Relaxed structures from a DFT study of these cases:
- Ag (Fm-3m)
- pseudomorphic Ag on W(100)

They can include metastable forms and reference structures, such as a clean host or a free molecule. Learned potentials proposed many of the starting structures, and made any amorphous part.

A clean slab (W10), relaxed in r2SCAN+rVV10 with the first 2 atoms held:
10
Lattice="3.1616 0 0 0 3.1616 0 0 0 36.2" pbc="T T F"
W 0 0 2
W 1.581 1.581 3.581
W 0 0 5.153
W 1.581 1.581 6.736
W 0 0 8.311
W 1.581 1.581 9.886
W 0 0 11.468
W 1.581 1.581 13.031
W 0 0 14.649
W 1.581 1.581 16.047

Whole layers (AgW10, net moment 0.9 μB), relaxed in r2SCAN+rVV10 with the first 2 atoms held:
11
Lattice="3.1616 0 0 0 3.1616 0 0 0 36.2" pbc="T T F"
W 0 0 2
W 1.581 1.581 3.581
W 0 0 5.152
W 1.581 1.581 6.737
W 0 0 8.307
W 1.581 1.581 9.894
W 0 0 11.471
W 1.581 1.581 13.043
W 0 0 14.63
W 1.581 1.581 16.113
Ag 0 0 17.947

A clean slab (W10), relaxed in PBEsol with the first 2 atoms held:
10
Lattice="3.1545 0 0 0 3.1545 0 0 0 36.1185" pbc="T T F"
W 0 0 1.996
W 1.577 1.577 3.573
W 0 0 5.137
W 1.577 1.577 6.719
W 0 0 8.291
W 1.577 1.577 9.862
W 0 0 11.44
W 1.577 1.577 13.004
W 0 0 14.615
W 1.577 1.577 16.012

Whole layers (AgW10), relaxed in PBEsol with the first 2 atoms held:
11
Lattice="3.1545 0 0 0 3.1545 0 0 0 36.1185" pbc="T T F"
W 0 0 1.996
W 1.577 1.577 3.573
W 0 0 5.136
W 1.577 1.577 6.719
W 0 0 8.285
W 1.577 1.577 9.868
W 0 0 11.44
W 1.577 1.577 13.015
W 0 0 14.59
W 1.577 1.577 16.077
Ag 0 0 17.884

A clean slab (W10), relaxed in rev-vdW-DF2 with the first 2 atoms held:
10
Lattice="3.172 0 0 0 3.172 0 0 0 36.3191" pbc="T T F"
W 0 0 2.007
W 1.586 1.586 3.593
W 0 0 5.167
W 1.586 1.586 6.757
W 0 0 8.338
W 1.586 1.586 9.917
W 0 0 11.505
W 1.586 1.586 13.075
W 0 0 14.698
W 1.586 1.586 16.104

Whole layers (AgW10), relaxed in rev-vdW-DF2 with the first 2 atoms held:
11
Lattice="3.172 0 0 0 3.172 0 0 0 36.3191" pbc="T T F"
W 0 0 2.007
W 1.586 1.586 3.593
W 0 0 5.166
W 1.586 1.586 6.758
W 0 0 8.334
W 1.586 1.586 9.924
W 0 0 11.506
W 1.586 1.586 13.086
W 0 0 14.675
W 1.586 1.586 16.165
Ag 0 0 18.024

A clean slab (W10), relaxed in RPBE with the first 2 atoms held:
10
Lattice="3.1975 0 0 0 3.1975 0 0 0 36.6112" pbc="T T F"
W 0 0 2.023
W 1.599 1.599 3.621
W 0 0 5.211
W 1.599 1.599 6.812
W 0 0 8.405
W 1.599 1.599 9.997
W 0 0 11.598
W 1.599 1.599 13.178
W 0 0 14.817
W 1.599 1.599 16.228

Whole layers (AgW10), relaxed in RPBE with the first 2 atoms held:
11
Lattice="3.1975 0 0 0 3.1975 0 0 0 36.6112" pbc="T T F"
W 0 0 2.023
W 1.599 1.599 3.621
W 0 0 5.21
W 1.599 1.599 6.812
W 0 0 8.4
W 1.599 1.599 10.004
W 0 0 11.597
W 1.599 1.599 13.188
W 0 0 14.793
W 1.599 1.599 16.292
Ag 0 0 18.213

Whole layers (Ag2W10, net moment 0.7 μB), relaxed in r2SCAN+rVV10 with the first 2 atoms held:
12
Lattice="3.1616 0 0 0 3.1616 0 0 0 36.2" pbc="T T F"
W 0 0 2
W 1.581 1.581 3.581
W 0 0 5.154
W 1.581 1.581 6.736
W 0 0 8.311
W 1.581 1.581 9.893
W 0 0 11.474
W 1.581 1.581 13.043
W 0 0 14.64
W 1.581 1.581 16.1
Ag 0 0 17.941
Ag 1.581 1.581 19.595

Whole layers (Ag2W10), relaxed in PBEsol with the first 2 atoms held:
12
Lattice="3.1545 0 0 0 3.1545 0 0 0 36.1185" pbc="T T F"
W 0 0 1.996
W 1.577 1.577 3.573
W 0 0 5.138
W 1.577 1.577 6.718
W 0 0 8.29
W 1.577 1.577 9.868
W 0 0 11.445
W 1.577 1.577 13.016
W 0 0 14.604
W 1.577 1.577 16.064
Ag 0 0 17.883
Ag 1.577 1.577 19.509

Whole layers (Ag2W10), relaxed in rev-vdW-DF2 with the first 2 atoms held:
12
Lattice="3.172 0 0 0 3.172 0 0 0 36.3191" pbc="T T F"
W 0 0 2.007
W 1.586 1.586 3.593
W 0 0 5.169
W 1.586 1.586 6.757
W 0 0 8.338
W 1.586 1.586 9.923
W 0 0 11.51
W 1.586 1.586 13.087
W 0 0 14.688
W 1.586 1.586 16.154
Ag 0 0 18.02
Ag 1.586 1.586 19.714

Whole layers (Ag2W10), relaxed in RPBE with the first 2 atoms held:
12
Lattice="3.1975 0 0 0 3.1975 0 0 0 36.6112" pbc="T T F"
W 0 0 2.023
W 1.599 1.599 3.621
W 0 0 5.212
W 1.599 1.599 6.811
W 0 0 8.404
W 1.599 1.599 10.002
W 0 0 11.6
W 1.599 1.599 13.187
W 0 0 14.804
W 1.599 1.599 16.278
Ag 0 0 18.211
Ag 1.599 1.599 20

Whole layers (Ag3W10, net moment 0.8 μB), relaxed in r2SCAN+rVV10 with the first 2 atoms held:
13
Lattice="3.1616 0 0 0 3.1616 0 0 0 36.2" pbc="T T F"
W 0 0 2
W 1.581 1.581 3.581
W 0 0 5.152
W 1.581 1.581 6.737
W 0 0 8.31
W 1.581 1.581 9.896
W 0 0 11.473
W 1.581 1.581 13.049
W 0 0 14.64
W 1.581 1.581 16.114
Ag 0 0 17.895
Ag 1.581 1.581 19.587
Ag 0 0 21.282

Whole layers (Ag3W10), relaxed in PBEsol with the first 2 atoms held:
13
Lattice="3.1545 0 0 0 3.1545 0 0 0 36.1185" pbc="T T F"
W 0 0 1.995
W 1.577 1.577 3.573
W 0 0 5.137
W 1.577 1.577 6.721
W 0 0 8.29
W 1.577 1.577 9.871
W 0 0 11.446
W 1.577 1.577 13.023
W 0 0 14.605
W 1.577 1.577 16.08
Ag 0 0 17.842
Ag 1.577 1.577 19.512
Ag 0 0 21.177

Whole layers (Ag3W10), relaxed in rev-vdW-DF2 with the first 2 atoms held:
13
Lattice="3.172 0 0 0 3.172 0 0 0 36.3191" pbc="T T F"
W 0 0 2.007
W 1.586 1.586 3.593
W 0 0 5.167
W 1.586 1.586 6.757
W 0 0 8.335
W 1.586 1.586 9.923
W 0 0 11.507
W 1.586 1.586 13.09
W 0 0 14.684
W 1.586 1.586 16.163
Ag 0 0 17.97
Ag 1.586 1.586 19.694
Ag 0 0 21.421

Whole layers (Ag3W10), relaxed in RPBE with the first 2 atoms held:
13
Lattice="3.1975 0 0 0 3.1975 0 0 0 36.6112" pbc="T T F"
W 0 0 2.023
W 1.599 1.599 3.621
W 0 0 5.21
W 1.599 1.599 6.811
W 0 0 8.401
W 1.599 1.599 10.003
W 0 0 11.598
W 1.599 1.599 13.19
W 0 0 14.8
W 1.599 1.599 16.287
Ag 0 0 18.154
Ag 1.599 1.599 19.978
Ag 0 0 21.801

Whole layers (AgW10, net moment 0.4 μB), relaxed in r2SCAN+rVV10 with the first 2 atoms held:
11
Lattice="3.1616 0 0 0 3.1616 0 0 0 36.2" pbc="T T F"
W 0 0 2
W 1.581 1.581 3.581
W 0 0 5.155
W 1.581 1.581 6.736
W 0 0 8.309
W 1.581 1.581 9.894
W 0 0 11.454
W 1.581 1.581 13.07
W 0 0 14.533
Ag 1.581 1.581 16.194
W 0 0 17.744

Whole layers (AgW10), relaxed in PBEsol with the first 2 atoms held:
11
Lattice="3.1545 0 0 0 3.1545 0 0 0 36.1185" pbc="T T F"
W 0 0 1.996
W 1.577 1.577 3.573
W 0 0 5.139
W 1.577 1.577 6.719
W 0 0 8.289
W 1.577 1.577 9.867
W 0 0 11.433
W 1.577 1.577 13.033
W 0 0 14.496
Ag 1.577 1.577 16.179
W 0 0 17.746

Whole layers (AgW10), relaxed in rev-vdW-DF2 with the first 2 atoms held:
11
Lattice="3.172 0 0 0 3.172 0 0 0 36.3191" pbc="T T F"
W 0 0 2.007
W 1.586 1.586 3.593
W 0 0 5.17
W 1.586 1.586 6.758
W 0 0 8.336
W 1.586 1.586 9.922
W 0 0 11.496
W 1.586 1.586 13.107
W 0 0 14.573
Ag 1.586 1.586 16.295
W 0 0 17.897

Whole layers (AgW10), relaxed in RPBE with the first 2 atoms held:
11
Lattice="3.1975 0 0 0 3.1975 0 0 0 36.6112" pbc="T T F"
W 0 0 2.023
W 1.599 1.599 3.621
W 0 0 5.215
W 1.599 1.599 6.812
W 0 0 8.404
W 1.599 1.599 10.004
W 0 0 11.587
W 1.599 1.599 13.214
W 0 0 14.688
Ag 1.599 1.599 16.457
W 0 0 18.099
